Relaxed structures: P4/nmm Ta2Se(001) on Im-3m Ta(100)

1 cell of Ta2Se(001) on 1 of Ta(100), with [010] along [001]; the film is strained by −2.1% and −2.1% in the plane and +2.5% along its normal. The learned potential PET-MAD placed the film on the substrate, for up to three pairs of terminations. DFT then relaxed up to 6 Å on each side of the interface, with the rest of the substrate held and the rest of the film rigid, and the same atoms of each slab alone.

The slab of Im-3m Ta(100) alone (7 Ta atoms), relaxed in r2SCAN+rVV10:
7
Lattice="3.294 0 0 0 3.294 0 0 0 23.04" pbc="T T F"
Ta 3.288 3.293 6.742
Ta 1.643 1.644 8.182
Ta 3.292 3.292 9.848
Ta 1.647 1.647 11.526
Ta 0 0.001 13.222
Ta 1.647 1.648 14.867
Ta 0 0.001 16.335

The strained slab of P4/nmm Ta2Se(001) alone (4 Se and 8 Ta atoms), relaxed in r2SCAN+rVV10:
12
Lattice="3.294 0 0 0 3.294 0 0 0 30.72" pbc="T T F"
Se 1.653 0.019 6.566
Ta 0.006 1.667 7.833
Ta 1.653 0.02 9.472
Ta 0.007 1.667 11.024
Ta 1.654 0.02 12.687
Se 0.007 1.667 13.949
Se 1.654 0.02 16.774
Ta 0.006 1.667 18.036
Ta 1.654 0.02 19.699
Ta 0.008 1.667 21.243
Ta 1.652 0.017 22.88
Se 0.005 1.669 24.131
